Relaxed structures: amorphous SiO2/HfO2 with an oxide layer of 50% Li and 50% Tm

Each slab has the added oxide between SiO2 below and HfO2 above. Learned potentials melted, quenched and relaxed it. DFT then relaxed only its middle, for up to 12 steps.

A slab (Hf24Li4O104Si24Tm4), relaxed in r2SCAN:
160
Lattice="10.5 0 0 0 10.5 0 0 0 28" pbc="T T F"
O 3.448 8.718 5.117
O 6.03 9.548 5.247
O 0.634 7.739 5.272
O 8.596 8.468 5.606
O 4.009 0.845 5.713
Si 2.166 7.961 5.843
Si 4.506 9.771 5.828
O 7.993 0.663 5.879
O 9.42 3.087 5.997
Si 7.485 9.611 6.02
O 9.349 5.873 6.089
O 2.666 6.396 6.069
O 3.148 3.468 6.181
Si 9.773 7.464 6.161
O 10.472 0.589 6.263
Si 9.185 1.55 6.557
Si 3.411 1.947 6.776
Si 9.834 4.478 6.802
Si 2.521 4.906 6.777
O 0.948 4.583 6.951
O 1.863 9.152 6.957
Si 1.078 0.036 7.319
O 2.069 1.305 7.434
O 4.611 9.432 7.426
O 7.209 9.273 7.583
O 10.144 7.732 7.738
O 4.399 2.02 8.074
O 3.348 5.159 8.135
O 8.902 1.745 8.157
O 9.188 4.302 8.291
Si 5.838 8.989 8.381
O 0.243 10.16 8.659
O 5.655 7.423 8.769
Si 10.189 8.663 9.088
Si 8.934 3.014 9.173
Si 4.068 2.057 9.722
Si 3.492 4.944 9.706
O 8.761 8.966 9.809
O 6.12 9.792 9.754
O 7.535 3.293 9.908
O 3.17 3.388 10.022
O 5.041 5.177 10.047
O 0.627 7.869 10.119
Si 5.717 6.634 10.241
O 10.122 3.066 10.29
O 2.627 6.096 10.403
O 5.471 1.989 10.509
Si 7.609 9.848 10.509
O 3.227 0.909 10.562
O 8.025 0.923 10.59
O 7.213 6.311 10.756
Si 6.994 2.19 10.942
Si 1.345 6.803 11.122
O 0.378 5.508 11.32
O 4.937 7.433 11.41
Li 5.323 9.221 11.438
Li 0.813 1.579 11.454
Si 10.123 4.121 11.6
O 7.198 9.501 11.998
O 8.646 4.535 12.065
Si 3.268 0.74 12.248
Si 7.564 5.736 12.255
O 1.908 7.603 12.405
O 7.208 2.323 12.522
O 0.198 2.998 12.624
O 1.768 0.33 12.671
O 4.364 10.121 12.686
O 3.672 2.202 12.881
O 3.018 4.792 12.941
O 8.344 6.966 12.947
O 6.338 5.167 13.136
Tm 3.816 6.693 13.097
Tm 8.113 0.43 13.434
O 9.713 9.261 13.44
Si 3.176 3.466 13.8
Si 8.634 8.144 13.972
Tm 1.246 9.334 14.195
O 0.039 5.155 14.282
Tm 6.497 3.276 14.362
O 7.361 8.993 14.489
Hf 5.34 9.769 14.511
O 6.4 0.992 14.568
Hf 10.462 3.174 14.622
O 9.564 1.26 14.837
O 1.953 3.062 14.776
O 4.384 3.819 14.9
O 4.39 7.892 14.871
O 1.527 7.318 15.015
O 3.668 0.173 15.247
Si 0.219 6.432 15.211
O 9.419 7.451 15.233
O 8.388 3.801 15.39
O 0.706 9.855 16.38
O 5.54 9.516 16.631
O 5.572 2.554 16.728
O 0.157 2.89 16.72
O 0.069 5.779 16.738
Hf 9.556 0.668 16.832
O 4.893 5.904 16.877
Hf 4.348 0.687 17.028
Hf 4.082 3.999 16.952
Hf 4.28 7.935 16.97
Li 8.72 7.957 16.994
Hf 8.977 4.353 17.234
O 7.929 6.216 17.243
O 8.438 9.779 17.412
O 3.031 2.185 17.51
O 8.397 2.153 17.634
O 2.438 7.475 17.749
O 3.244 9.773 17.916
O 2.417 4.543 17.976
Hf 1.337 9.36 18.21
Hf 1.303 2.733 18.318
Hf 6.65 2.495 18.442
Hf 6.375 5.912 18.358
Hf 1.179 6.099 18.386
Li 6.718 9.592 18.405
O 0.396 0.797 18.625
O 7.641 4.276 18.715
O 5.418 7.702 18.721
O 5.505 0.839 18.817
O 5.167 4.147 18.773
O 0.091 7.814 18.825
O 10.482 4.318 18.869
O 1.272 2.539 20.484
O 6.522 2.529 20.485
O 1.274 6.027 20.479
O 6.523 6.031 20.482
O 1.274 9.53 20.483
O 6.524 9.525 20.485
O 3.997 2.528 20.678
O 9.245 2.533 20.675
O 3.998 6.028 20.675
O 9.248 6.031 20.672
O 3.998 9.527 20.675
O 9.25 9.534 20.678
Hf 5.113 0.778 20.969
Hf 10.362 0.784 20.968
Hf 5.113 4.28 20.968
Hf 10.365 4.282 20.965
Hf 5.116 7.778 20.968
Hf 10.365 7.779 20.963
Hf 2.528 2.53 22.067
Hf 7.779 2.53 22.068
Hf 2.529 6.027 22.064
Hf 7.782 6.029 22.065
Hf 2.53 9.527 22.066
Hf 7.78 9.528 22.067
O 1.236 0.785 22.437
O 6.485 0.779 22.438
O 1.237 4.285 22.441
O 6.488 4.282 22.438
O 1.238 7.779 22.435
O 6.488 7.78 22.442
O 3.676 0.776 22.491
O 8.926 0.781 22.493
O 3.679 4.278 22.492
O 8.929 4.28 22.491
O 3.678 7.777 22.492
O 8.93 7.779 22.488

A slab (Hf24Li4O104Si24Tm4), relaxed in r2SCAN:
160
Lattice="10.5 0 0 0 10.5 0 0 0 28" pbc="T T F"
O 6.463 9.793 5.21
O 0.962 0.732 5.263
O 8.982 10.395 5.27
O 8.366 7.775 5.447
O 3.79 0.089 5.491
O 9.45 2.54 5.511
O 7.145 3.904 5.59
O 9.337 5.275 5.82
Si 7.912 9.303 5.788
Si 9.97 1.032 5.871
O 4.889 5.607 5.894
O 4.597 8.189 5.938
Si 5.062 9.721 6.047
Si 2.286 0.317 6.127
O 4.737 3.018 6.133
Si 8.681 3.822 6.158
Si 5.747 4.28 6.325
Si 9.066 6.73 6.502
Si 4.341 6.861 6.798
O 0.046 7.358 6.832
O 1.889 9.407 6.839
O 2.49 1.681 7.001
O 2.732 6.909 7.144
Si 3.699 2.698 7.323
Si 1.471 7.931 7.396
O 7.829 9.237 7.422
O 9.979 0.842 7.486
O 5.452 10.163 7.587
O 8.748 3.639 7.778
O 8.011 6.479 7.762
O 3.157 4.156 7.863
O 6.177 4.528 7.876
O 5.326 6.929 8.108
O 4.516 2.015 8.542
O 0.675 4.201 8.502
Si 6.609 5.971 8.483
Si 6.807 9.943 8.477
O 7.745 0.68 9.001
Si 9.381 0.821 8.983
Si 9.73 3.696 9.009
O 1.327 8.192 8.999
Si 2.151 3.975 9.143
O 9.75 2.235 9.701
O 10.094 10.121 9.743
O 2.36 2.477 9.816
O 6.16 9.329 9.861
Si 3.843 1.784 9.984
O 9.237 4.837 10.016
O 6.672 5.979 10.081
Si 0.595 8.937 10.244
O 3.839 0.173 10.267
O 2.498 4.973 10.365
O 10.059 7.815 10.831
Si 5.004 9.763 10.944
O 4.69 2.521 11.142
O 1.527 9.488 11.414
Si 9.441 4.881 11.588
O 4.496 8.312 11.591
Si 2.046 5.156 11.909
O 0.459 4.955 12.013
Tm 6.47 6.751 11.959
O 7.743 8.444 12.137
O 5.572 0.11 12.194
O 8.797 3.558 12.171
O 8.689 6.163 12.233
O 2.359 6.71 12.229
Si 9.21 7.772 12.186
Hf 5.73 2.124 12.75
Si 3.564 7.611 12.795
O 10.364 1.387 12.91
Li 7.288 10.073 12.872
O 7.649 1.472 13.02
O 2.66 4.192 13.047
Si 9.09 2.3 13.133
Tm 1.439 0.017 13.246
O 4.707 6.599 13.394
O 5.867 4.025 13.506
O 10.056 8.218 13.461
O 2.95 8.551 13.945
O 3.043 1.355 14.016
O 7.114 6.573 14.372
O 8.938 2.824 14.661
O 5.536 1.635 14.753
O 7.294 9.845 14.797
Hf 5.581 5.372 14.868
Hf 2.238 4.001 14.993
Tm 0.799 7.573 15.044
O 0.936 5.433 15.067
O 1.024 9.795 15.23
Si 4.019 1.361 15.285
Li 9.8 4.319 15.272
Tm 7.65 1.374 15.441
Li 4.188 8.828 15.394
Hf 7.461 8.128 15.555
O 3.758 5.112 15.809
O 0.852 2.914 16.024
O 9.274 7.51 16.135
O 4.155 0.049 16.259
O 3.583 2.604 16.257
O 5.571 7.539 16.293
O 9.283 0.344 16.635
O 6.117 4.336 16.704
O 9.127 4.177 17.07
Hf 0.621 10.008 17.085
O 0.987 8.001 17.291
O 7.309 1.948 17.677
Hf 4.062 4.133 17.707
Hf 0.409 3.498 17.765
O 7.494 8.877 17.805
O 1.949 0.661 17.945
O 2.16 4.503 17.922
Hf 7.533 4.128 18.073
Hf 9.364 7.417 18.132
Hf 3.846 0.537 18.224
O 7.554 6.229 18.208
Hf 5.889 7.536 18.232
Hf 8.359 0.404 18.35
Li 1.682 6.511 18.415
O 4.622 2.326 18.697
O 4.858 5.789 18.694
O 4.803 9.259 18.727
O 9.927 2.038 18.758
O 10.331 5.81 18.753
O 9.887 9.37 18.76
O 3.435 0.495 20.383
O 8.688 0.501 20.369
O 3.435 3.985 20.39
O 8.688 3.997 20.369
O 3.438 7.483 20.383
O 8.69 7.495 20.366
O 0.712 0.497 20.579
O 5.958 0.497 20.567
O 0.713 3.995 20.582
O 5.96 3.995 20.572
O 0.716 7.497 20.574
O 5.961 7.493 20.563
Hf 4.84 2.245 20.869
Hf 10.097 2.247 20.861
Hf 4.843 5.743 20.868
Hf 10.098 5.747 20.857
Hf 4.845 9.243 20.86
Hf 10.1 9.247 20.858
Hf 7.431 7.496 21.949
Hf 2.18 0.493 21.97
Hf 7.429 0.497 21.952
Hf 2.178 3.992 21.974
Hf 7.432 3.997 21.954
Hf 2.18 7.492 21.968
O 3.471 2.237 22.347
O 8.719 2.251 22.326
O 3.47 5.742 22.342
O 8.72 5.751 22.321
O 3.472 9.238 22.331
O 8.719 9.247 22.319
O 1.028 2.244 22.398
O 6.28 2.247 22.388
O 1.028 5.747 22.394
O 6.28 5.75 22.388
O 1.029 9.245 22.395
O 6.28 9.247 22.382

A slab (Hf24Li4O104Si24Tm4), relaxed in r2SCAN:
160
Lattice="10.5 0 0 0 10.5 0 0 0 29" pbc="T T F"
O 3.967 4.629 5.437
O 3.258 1.998 5.673
O 1.226 3.705 5.729
O 4.621 7.228 5.77
Si 2.859 3.557 6.032
O 6.643 5.344 6.1
Si 5.016 5.669 6.184
O 6.356 9.007 6.435
O 9.648 1.973 6.501
O 9.304 4.615 6.48
O 8.404 7.239 6.538
O 3.869 9.921 6.489
Si 10.417 3.417 6.711
Si 4.815 8.59 6.704
O 8.76 9.915 6.662
Si 3.644 0.997 6.919
Si 8.084 5.656 6.865
Si 7.81 8.662 7.067
Si 8.967 0.831 7.449
O 5.014 1.647 7.508
O 2.965 3.715 7.644
O 4.716 5.544 7.762
O 7.546 1.38 8.008
O 2.458 1.23 8.061
O 0.539 3.223 8.23
O 4.599 8.04 8.234
O 2.336 6.853 8.418
O 8.011 5.58 8.494
Si 2.073 2.758 8.596
O 9.85 0.458 8.744
Si 6.07 1.26 8.655
Si 3.93 6.607 8.66
O 7.625 8.585 8.7
O 5.637 10.237 9.023
O 10.43 6.488 9.218
O 0.984 8.976 9.309
Li 3.646 10.453 9.434
Si 1.215 7.383 9.476
Si 8.995 5.898 9.741
O 6.062 2.362 9.836
Si 0.08 10.19 9.909
O 2.582 2.827 10.132
O 4.145 6.451 10.287
Si 8.099 8.555 10.256
Li 5.429 8.935 10.26
O 8.233 7.005 10.631
O 9.448 9.301 10.643
O 9.177 4.645 10.719
O 0.749 0.828 10.752
O 1.689 7.033 10.983
O 3.401 0.459 11.25
O 7.027 9.189 11.301
Si 6.123 2.466 11.442
Si 3.137 2.107 11.516
Si 3.195 6.953 11.557
O 3.671 8.509 11.81
O 4.592 2.751 11.894
O 7.063 3.667 11.941
O 6.706 1.125 12.105
Si 8.538 4.307 12.183
Si 2.926 9.861 12.44
Si 7.361 10.224 12.583
Tm 0.2 1.165 12.761
O 2.262 2.162 12.833
O 1.401 9.775 12.845
O 9.638 3.329 12.877
O 3.223 6.043 12.871
O 8.886 10.359 13.039
O 8.225 5.632 13.068
O 6.41 9.638 13.742
O 3.78 10.269 13.793
Li 9.904 8.838 13.926
Si 2.553 5.853 14.402
O 1.594 4.553 14.464
Li 5.347 4.584 14.476
Si 8.08 6.148 14.635
Si 5.09 9.69 14.656
O 0.7 1.713 14.803
Hf 10.315 3.739 14.842
O 8.516 7.697 14.83
O 1.743 7.167 14.85
O 8.512 2.171 15.016
Tm 3.413 1.818 15.155
O 5.239 2.88 15.153
O 6.551 5.914 15.188
O 3.851 5.555 15.345
O 4.829 8.265 15.293
O 9.155 5.227 15.411
O 5.145 0.402 15.696
Hf 6.748 1.805 15.974
O 10.45 9.636 15.959
Hf 9.802 1.053 16.135
O 7.953 0.105 16.439
Hf 5.098 6.683 16.465
Tm 1.403 8.217 16.578
O 10.274 3.139 16.726
Tm 8.488 8.583 16.763
O 3.035 1.682 17.244
O 7.537 3.296 17.228
O 3.365 7.682 17.55
O 6.701 7.54 17.598
O 10.209 7.506 17.648
O 6.115 1.479 17.957
O 5.381 5.227 18.141
O 9.892 1.303 18.177
Hf 9.229 3.334 18.404
Hf 6.194 3.461 18.758
O 1.788 9.945 18.878
O 10.478 4.731 18.954
Hf 3.171 1.233 19.105
O 7.679 4.721 19.331
Hf 6.629 6.487 19.329
Hf 3.288 8.462 19.343
O 4.511 10.132 19.348
Hf 10.232 6.559 19.407
O 8.481 9.979 19.371
Hf 6.763 0.42 19.495
Hf 0.006 0.204 19.609
O 7.918 2.178 19.804
O 1.325 1.803 19.928
O 4.763 2.41 19.884
O 8.399 7.303 19.909
O 1.427 7.526 19.919
O 4.929 7.464 19.95
O 10.086 0.892 21.548
O 10.089 6.142 21.548
O 3.091 0.892 21.553
O 6.588 0.894 21.551
O 3.09 6.143 21.551
O 6.584 6.143 21.553
O 3.091 3.419 21.744
O 6.585 3.42 21.745
O 10.09 3.417 21.743
O 3.091 8.669 21.744
O 6.586 8.671 21.743
O 10.088 8.669 21.743
Hf 1.341 2.304 22.031
Hf 4.838 2.302 22.035
Hf 8.337 2.304 22.033
Hf 1.339 7.555 22.03
Hf 4.839 7.552 22.034
Hf 8.338 7.555 22.032
Hf 3.09 4.889 23.135
Hf 6.588 4.888 23.137
Hf 10.09 4.889 23.132
Hf 3.091 10.139 23.135
Hf 6.589 10.14 23.135
Hf 10.089 10.142 23.133
O 1.335 0.935 23.505
O 4.842 0.933 23.511
O 8.341 0.934 23.508
O 1.336 6.183 23.502
O 4.838 6.182 23.509
O 8.34 6.18 23.503
O 1.342 3.741 23.558
O 4.837 3.739 23.566
O 8.338 3.74 23.559
O 1.341 8.993 23.556
O 4.839 8.99 23.562
O 8.338 8.991 23.558

A slab (Hf24Li4O104Si24Tm4), relaxed in r2SCAN:
160
Lattice="10.5 0 0 0 10.5 0 0 0 29" pbc="T T F"
O 2.502 4.258 5.479
O 5.231 5.897 5.701
O 10.445 3.09 5.897
Si 3.899 4.96 6.128
O 7.493 2.953 6.323
O 7.966 6.501 6.358
Si 1.437 3.488 6.492
O 4.702 3.563 6.456
Si 9.06 3.06 6.838
Si 6.396 6.218 6.845
O 0.376 6.528 6.87
O 3.147 6.063 7.101
O 2.119 2.193 7.156
Si 6.14 3.351 7.205
Si 9.309 6.097 7.24
O 9.16 4.525 7.482
O 5.918 7.503 7.701
O 6.425 4.864 7.782
Si 1.668 5.991 7.791
O 9.197 1.808 7.871
O 1.319 4.409 7.852
O 5.834 2.175 8.275
O 5.696 10.062 8.439
O 3.481 0.656 8.521
Si 2.323 1.757 8.708
O 9.209 6.753 8.689
Si 5.029 0.92 8.939
Si 6.169 8.598 8.86
O 7.749 8.847 9.052
O 0.892 1.212 9.23
O 1.892 6.64 9.271
Si 9.854 1.72 9.353
Si 8.688 7.768 9.834
O 2.933 2.676 9.913
O 9.543 3.108 10.131
O 9.276 0.499 10.236
O 5.533 8.01 10.268
O 5.057 1.188 10.547
O 3.301 5.284 10.816
Si 1.857 6.032 10.79
O 7.791 6.779 10.752
O 0.713 4.887 10.942
O 9.598 8.577 10.896
Si 3.797 2.086 11.163
Si 6.291 6.945 11.272
O 5.791 5.397 11.357
Si 9.954 10.088 11.407
Si 10.14 3.834 11.503
Li 7.339 3.964 11.504
O 1.06 10.019 11.649
O 1.774 7.112 11.919
O 4.359 3.288 12.034
Si 4.331 4.911 11.97
O 3.104 0.978 12.078
Li 4.902 10.265 12.148
O 0.363 2.6 12.322
O 8.972 4.433 12.406
O 9.434 0.354 12.789
O 6.203 7.58 12.753
Si 2.09 10.445 12.832
O 6.945 2.897 12.927
O 4.066 5.587 13.382
Si 10.374 1.539 13.462
O 3.032 9.307 13.474
O 5.57 0.515 13.641
Si 6.13 1.977 13.941
Tm 2.343 7.071 13.936
O 1.234 0.77 13.96
O 8.573 7.394 13.968
Si 6.986 7.264 14.155
Tm 8.123 4.067 14.439
O 9.772 2.392 14.717
O 5.019 2.935 14.741
O 0.573 7.777 14.68
O 1.974 5.072 14.945
O 6.644 5.853 14.879
O 6.491 8.555 15.045
O 9.777 5.398 15.145
Si 9.743 7.048 15.083
O 7.192 1.98 15.272
Tm 4.366 9.562 15.263
Tm 4.026 4.72 15.428
O 3.651 0.993 15.716
O 3.533 7.497 15.829
Hf 0.719 4.065 16.094
O 8.555 10.062 16.33
Si 7.092 9.364 16.382
O 5.962 10.477 16.512
O 9.279 7.514 16.579
Hf 8.756 1.704 16.74
Hf 5.356 1.971 16.654
Li 6.308 6.502 16.741
O 8.622 3.737 16.812
O 2.682 3.424 16.878
O 1.193 9.733 16.966
Hf 2.274 0.988 17.116
O 0.463 2.169 17.062
O 5.215 3.98 17.163
Li 9.044 5.649 17.275
O 6.919 8.241 17.491
O 3.7 9.588 17.496
O 0.398 5.034 17.696
Hf 2.628 7.842 17.775
Hf 9.97 9.107 17.764
O 7.089 2.004 17.902
O 6.976 5.744 18.241
O 4.157 1.597 18.272
O 3.275 5.969 18.341
O 9.585 0.657 18.423
O 0.738 7.518 18.413
Hf 3.703 4.031 18.667
Hf 7.328 3.834 18.769
O 1.933 0.889 19.133
Hf 0.31 2.042 19.258
Hf 7.405 7.437 19.265
Hf 4.019 10.228 19.375
Hf 0.407 5.829 19.499
O 9.049 6.062 19.506
O 8.956 8.691 19.512
O 9.178 3.337 19.638
O 1.84 3.713 19.646
O 2.609 8.807 19.622
O 5.526 3.735 19.691
O 5.59 8.953 19.715
O 0.352 2.096 21.321
O 3.85 2.096 21.322
O 7.352 2.098 21.32
O 0.353 7.346 21.323
O 3.851 7.346 21.324
O 7.355 7.347 21.323
O 0.358 4.623 21.518
O 3.857 4.622 21.517
O 7.357 4.625 21.515
O 0.356 9.872 21.517
O 3.856 9.872 21.518
O 7.356 9.873 21.515
Hf 2.106 3.507 21.807
Hf 5.607 3.509 21.805
Hf 9.107 3.51 21.805
Hf 2.105 8.758 21.809
Hf 5.606 8.76 21.807
Hf 9.106 8.759 21.808
Hf 0.356 0.845 22.905
Hf 3.857 0.845 22.906
Hf 7.357 0.845 22.904
Hf 0.358 6.094 22.908
Hf 3.858 6.092 22.908
Hf 7.358 6.094 22.907
O 2.103 2.138 23.28
O 5.604 2.139 23.276
O 9.104 2.139 23.277
O 2.109 4.946 23.332
O 5.609 4.947 23.331
O 9.107 4.947 23.331
O 2.103 7.387 23.283
O 5.604 7.388 23.279
O 9.106 7.389 23.281
O 2.107 10.196 23.332
O 5.608 10.197 23.33
O 9.106 10.197 23.331

A slab (Hf24Li4O104Si24Tm4), relaxed in r2SCAN:
160
Lattice="10.5 0 0 0 10.5 0 0 0 28" pbc="T T F"
O 4.016 4.548 5.306
O 1.372 5.433 5.425
O 9.2 5.596 5.378
O 5.059 8.904 5.387
O 6.581 5.103 5.512
O 3.246 7.139 5.485
O 7.426 7.683 5.551
O 7.062 10.428 5.624
O 5.934 2.507 5.67
O 8.515 2.015 5.773
O 2.529 9.743 5.764
O 0.161 3.307 5.946
Si 2.9 5.617 5.893
Si 5.436 4.038 5.977
Si 7.759 6.128 5.96
O 0.315 0.647 6.076
Si 0.003 4.905 6.099
Si 3.629 8.592 6.057
Si 6.535 8.962 6.053
Si 7.073 1.446 6.203
Si 9.963 1.967 6.476
Si 1.467 10.311 6.849
O 2.956 5.472 7.519
O 5.168 4.098 7.593
O 7.894 6.068 7.571
O 0.84 8.974 7.567
O 10.377 5.223 7.698
O 3.792 8.636 7.693
O 6.391 8.9 7.692
O 7.075 1.338 7.822
O 2.117 0.875 7.923
O 9.82 1.981 8.096
O 5.305 6.587 8.052
Si 4.356 5.309 8.317
O 4.625 1.343 8.401
Si 5.158 8.145 8.434
Si 9.157 5.873 8.551
O 9.681 7.345 8.947
Si 10.388 8.779 8.874
O 9.32 9.995 8.916
Si 3.188 1.131 9.081
Si 6.09 1.519 9.107
Li 0.923 3.429 9.355
Si 9.556 1.031 9.47
O 2.747 2.544 9.778
O 6.01 2.949 9.846
O 4.366 5.066 9.889
O 8.748 5.124 9.915
O 5.405 8.385 10.013
O 6.021 0.387 10.216
O 0.874 8.778 10.156
O 2.96 10.478 10.198
O 0.49 0.864 10.342
O 8.518 1.76 10.371
Si 5.314 4.051 10.763
Si 1.481 10.139 10.852
O 1.538 4.263 11.068
Si 5.899 9.546 11.09
Si 2.645 3.13 11.317
Si 8.056 5.302 11.411
O 6.544 4.751 11.521
O 4.172 3.532 11.798
O 7.901 6.893 11.769
O 7.307 9.574 11.889
Li 9.156 1.787 12.123
Tm 0.729 5.978 12.132
O 4.811 9.553 12.26
O 2.23 2.007 12.402
O 9.162 4.694 12.424
O 1.62 9.702 12.373
O 2.484 6.691 12.873
O 9.29 0.242 13.102
Si 8.422 7.367 13.246
O 10.023 7.509 13.154
Tm 3.282 8.699 13.334
Li 0.01 9.449 13.266
Si 7.828 10.203 13.358
Li 5.138 0.459 13.579
Si 2.608 1.643 13.966
O 0.823 4.908 13.982
O 7.864 8.657 14.097
O 3.38 0.258 14.21
O 6.896 0.613 14.297
O 7.951 6.24 14.355
O 3.677 2.839 14.457
Tm 2.868 5.273 14.472
Hf 9.366 4.739 14.583
O 4.222 7.155 14.744
O 1.25 1.747 14.828
O 8.14 3.237 14.797
O 9.707 6.241 16.185
Tm 7.883 7.632 16.197
Hf 7.521 2.133 16.332
O 5.897 3.702 16.304
O 2.302 6.325 16.35
Hf 4.197 2.538 16.436
O 2.443 3.782 16.388
O 10.041 3.824 16.36
O 2.329 8.844 16.382
O 9.653 8.881 16.4
O 9.416 1.283 16.456
O 5.915 8.56 16.483
Hf 4.073 7.672 16.583
O 5.607 1.089 16.714
Hf 0.771 2.222 16.691
Hf 0.67 7.522 16.825
O 2.822 1.256 17.109
O 7.619 5.98 17.661
O 4.422 6.069 17.777
Hf 9.485 4.931 17.9
Hf 6.107 9.962 17.926
Hf 9.397 10.248 17.891
O 7.652 0.748 18.04
Hf 6.049 4.789 17.952
Hf 2.426 4.945 17.968
Hf 2.318 10.097 17.999
O 0.646 0.757 18.17
O 7.785 3.456 18.21
O 0.672 6.103 18.293
O 0.823 3.539 18.449
O 4.211 3.526 18.372
O 7.772 8.764 18.364
O 4.17 9.088 18.359
O 0.733 8.747 18.456
O 2.487 4.687 20.049
O 5.989 4.688 20.048
O 9.487 4.687 20.047
O 2.486 9.939 20.06
O 5.989 9.938 20.058
O 9.485 9.939 20.063
O 2.487 2.158 20.247
O 5.985 2.159 20.248
O 9.486 2.16 20.249
O 2.487 7.413 20.253
O 5.986 7.412 20.252
O 9.487 7.412 20.253
Hf 0.737 3.273 20.53
Hf 4.236 3.272 20.532
Hf 7.735 3.274 20.53
Hf 0.737 8.527 20.545
Hf 4.237 8.525 20.543
Hf 7.737 8.526 20.544
Hf 2.486 0.69 21.642
Hf 5.986 0.687 21.642
Hf 9.485 0.691 21.644
Hf 2.486 5.934 21.635
Hf 5.986 5.935 21.635
Hf 9.486 5.933 21.635
O 0.736 4.639 22.005
O 4.238 4.638 22.005
O 7.739 4.64 22.005
O 0.738 9.893 22.02
O 4.241 9.891 22.017
O 7.734 9.892 22.019
O 0.737 1.835 22.059
O 4.235 1.833 22.063
O 7.734 1.835 22.061
O 0.737 7.079 22.064
O 4.235 7.079 22.065
O 7.734 7.079 22.063

A slab (Hf24Li4O104Si24Tm4), relaxed in r2SCAN:
160
Lattice="10.5 0 0 0 10.5 0 0 0 28" pbc="T T F"
O 6.726 3.791 5.01
O 4.233 2.712 5.08
O 1.91 1.123 5.47
O 9.252 4.657 5.506
Si 5.255 3.833 5.696
O 4.84 5.424 5.674
O 0.233 6.815 5.823
O 0.331 9.541 5.845
Si 3.357 1.663 5.997
Si 7.985 3.82 6.038
O 4.16 0.255 6.224
O 8.543 8.26 6.299
O 8.288 2.269 6.357
Si 10.364 5.351 6.462
Si 10.164 8.204 6.458
Si 1.011 0.326 6.571
O 1.026 4.237 6.605
O 6.202 9.382 6.698
O 4.175 7.852 6.83
Si 4.406 6.244 7.04
Si 4.647 9.438 7.077
O 10.489 1.35 7.277
O 2.946 2.609 7.277
O 5.408 3.419 7.292
O 7.623 4.59 7.428
O 3.037 5.492 7.431
Si 7.622 9.087 7.352
Si 8.918 1.454 7.595
Si 2.288 4.052 7.606
O 8.337 10.475 7.689
O 1.908 10.267 7.795
O 9.9 5.67 7.994
O 10.433 8.205 8.073
O 5.475 5.844 8.248
Si 6.268 4.406 8.281
O 4.267 9.809 8.618
O 7.386 8.302 8.737
O 8.599 2.178 8.992
Si 10.288 6.881 9
O 1.76 4.023 9.075
Si 2.772 10.355 9.207
O 6.722 3.876 9.735
O 2.74 1.329 9.939
O 0.81 6.195 10.059
O 9.22 7.356 10.146
Si 8.149 3.072 10.241
O 4.254 3.503 10.3
Li 4.883 5.293 10.288
Si 7.94 8.369 10.256
O 2.112 9.351 10.299
Si 1.848 4.985 10.354
O 3.181 5.946 10.636
O 8.07 9.918 10.673
Si 3.041 2.631 10.921
O 9.076 4.112 10.916
O 7.476 1.976 11.314
O 1.836 3.732 11.399
Li 8.911 5.818 11.353
O 7.179 7.585 11.446
O 5.656 0.152 11.673
Si 7.228 0.354 11.73
Si 1.642 9.206 11.899
Tm 5.638 3.235 12.038
O 6.031 5.342 12.055
Si 3.316 6.748 12.07
O 4.692 7.597 12.15
O 0.074 9.312 12.211
O 2.031 7.645 12.279
O 3.675 2.22 12.351
Si 6.131 6.883 12.484
O 2.498 10.145 12.855
O 3.411 5.543 13.145
O 7.785 0.008 13.223
Tm 4.336 0.451 13.294
O 5.956 2.174 13.784
O 6.63 7.167 13.996
Tm 9.494 9.429 13.996
O 1.14 5.67 14.354
Si 2.742 5.572 14.615
Li 0.034 2.377 14.915
O 9.381 6.97 14.896
O 9.705 0.698 15.032
Tm 6.971 1.053 15.098
O 9.627 4.148 15.109
Si 10.28 5.63 15.196
O 5.01 0.101 15.347
O 3.179 4.267 15.43
O 3.221 6.895 15.393
Hf 7.484 7.317 15.785
O 8.224 9.226 15.92
O 7.768 5.411 16.655
O 5.877 8.38 16.69
O 8.097 2.121 16.765
O 0.111 5.65 16.835
O 2.918 1.992 16.874
O 5.514 2.161 16.9
O 0.281 9.198 16.943
Hf 9.547 0.311 17.024
O 0.142 2.192 16.954
O 5.117 5.54 17.024
O 3.161 9.171 17.042
Hf 4.117 0.432 17.139
Hf 4.108 3.7 17.091
Hf 4.13 7.388 17.053
Hf 9.229 3.81 17.164
Li 9.748 7.615 17.477
O 7.903 7.395 18.118
O 7.88 0.164 18.315
Hf 1.505 2.092 18.433
Hf 6.794 2.055 18.445
O 2.568 4.031 18.361
Hf 6.635 5.528 18.409
O 2.622 7.104 18.364
Hf 1.58 9.099 18.436
Hf 1.262 5.644 18.539
Hf 6.759 8.964 18.478
O 2.603 0.382 18.735
O 7.847 3.83 18.678
O 5.38 0.269 18.787
O 0.102 0.417 18.884
O 5.343 3.783 18.903
O 0.028 3.899 18.887
O 5.379 7.337 18.958
O 0.193 7.364 19
O 1.268 2.091 20.569
O 6.518 2.093 20.568
O 1.266 5.581 20.57
O 6.517 5.583 20.57
O 1.264 9.082 20.566
O 6.514 9.087 20.564
O 3.991 2.084 20.768
O 9.239 2.085 20.762
O 3.988 5.581 20.769
O 9.238 5.584 20.766
O 3.986 9.079 20.762
O 9.237 9.085 20.756
Hf 5.1 0.331 21.05
Hf 10.352 0.335 21.048
Hf 10.351 7.334 21.049
Hf 5.105 3.833 21.056
Hf 10.355 3.834 21.052
Hf 5.1 7.331 21.052
Hf 7.765 9.084 22.148
Hf 2.516 2.081 22.155
Hf 7.766 2.083 22.152
Hf 2.514 5.579 22.157
Hf 7.766 5.584 22.155
Hf 2.513 9.078 22.153
O 1.218 0.335 22.522
O 6.469 0.337 22.521
O 1.221 3.834 22.53
O 6.472 3.837 22.531
O 1.218 7.331 22.525
O 6.47 7.338 22.523
O 3.658 0.326 22.575
O 8.91 0.331 22.573
O 3.664 3.829 22.582
O 8.914 3.832 22.576
O 3.659 7.331 22.58
O 8.91 7.337 22.574
